Relaxed crystal structures

LiMgIn2 (I4/mmm), relaxed in r2SCAN:
{"group": "I4/mmm", "cell": {"a": 4.431, "c": 17.427}, "sites": [["Li", "4e", 0, 0, 0.1246], ["In", "4c", 0, 0.5, 0], ["In", "4d", 0, 0.5, 0.25], ["Mg", "4e", 0, 0, 0.3745]]}

LiMgCd2 (I4/mmm), relaxed in PBE:
{"group": "I4/mmm", "cell": {"a": 4.743, "c": 14.43}, "sites": [["Li", "4e", 0, 0, 0.126], ["Cd", "4c", 0, 0.5, 0], ["Cd", "4d", 0, 0.5, 0.25], ["Mg", "4e", 0, 0, 0.3754]]}

LiMgCd2 (I4/mmm), relaxed in r2SCAN:
{"group": "I4/mmm", "cell": {"a": 4.808, "c": 13.568}, "sites": [["Li", "4e", 0, 0, 0.126], ["Cd", "4c", 0, 0.5, 0], ["Cd", "4d", 0, 0.5, 0.25], ["Mg", "4e", 0, 0, 0.3754]]}

LiGa3 (I4/mmm), relaxed in PBE:
{"group": "I4/mmm", "cell": {"a": 4.044, "c": 16.571}, "sites": [["Li", "4e", 0, 0, 0.1239], ["Ga", "4c", 0, 0.5, 0], ["Ga", "4d", 0, 0.5, 0.25], ["Ga", "4e", 0, 0, 0.3743]]}

LiMg2In (I4/mmm), relaxed in PBE:
{"group": "I4/mmm", "cell": {"a": 4.519, "c": 16.843}, "sites": [["Li", "4e", 0, 0, 0.1224], ["Mg", "4c", 0, 0.5, 0], ["Mg", "4d", 0, 0.5, 0.25], ["In", "4e", 0, 0, 0.3732]]}

LiMg2Ga (I4/mmm), relaxed in r2SCAN:
{"group": "I4/mmm", "cell": {"a": 4.557, "c": 14.231}, "sites": [["Li", "4e", 0, 0, 0.1261], ["Mg", "4c", 0, 0.5, 0], ["Mg", "4d", 0, 0.5, 0.25], ["Ga", "4e", 0, 0, 0.3692]]}

Mg3Sn (I4/mmm), relaxed in PBE:
{"group": "I4/mmm", "cell": {"a": 4.55, "c": 17.678}, "sites": [["Mg", "4e", 0, 0, 0.1226], ["Mg", "4c", 0, 0.5, 0], ["Mg", "4d", 0, 0.5, 0.25], ["Sn", "4e", 0, 0, 0.3716]]}

Mg2HgIn (I4/mmm), no spin, relaxed in r2SCAN:
{"group": "I4/mmm", "cell": {"a": 4.555, "c": 16.655}, "sites": [["Hg", "4e", 0, 0, 0.1235], ["Mg", "4c", 0, 0.5, 0], ["Mg", "4d", 0, 0.5, 0.25], ["In", "4e", 0, 0, 0.3743]]}

LiMg2Sn (I4/mmm), relaxed in r2SCAN:
{"group": "I4/mmm", "cell": {"a": 4.516, "c": 16.476}, "sites": [["Li", "4e", 0, 0, 0.1211], ["Mg", "4c", 0, 0.5, 0], ["Mg", "4d", 0, 0.5, 0.25], ["Sn", "4e", 0, 0, 0.3689]]}

LiGa3 (I4/mmm), no spin, relaxed in r2SCAN:
{"group": "I4/mmm", "cell": {"a": 4.001, "c": 16.122}, "sites": [["Li", "4e", 0, 0, 0.1229], ["Ga", "4c", 0, 0.5, 0], ["Ga", "4d", 0, 0.5, 0.25], ["Ga", "4e", 0, 0, 0.3721]]}

LiMgCdIn (I4/mmm), relaxed in r2SCAN:
{"group": "I4/mmm", "cell": {"a": 4.581, "c": 15.713}, "sites": [["Li", "4e", 0, 0, 0.1217], ["Cd", "4c", 0, 0.5, 0], ["In", "4d", 0, 0.5, 0.25], ["Mg", "4e", 0, 0, 0.3794]]}
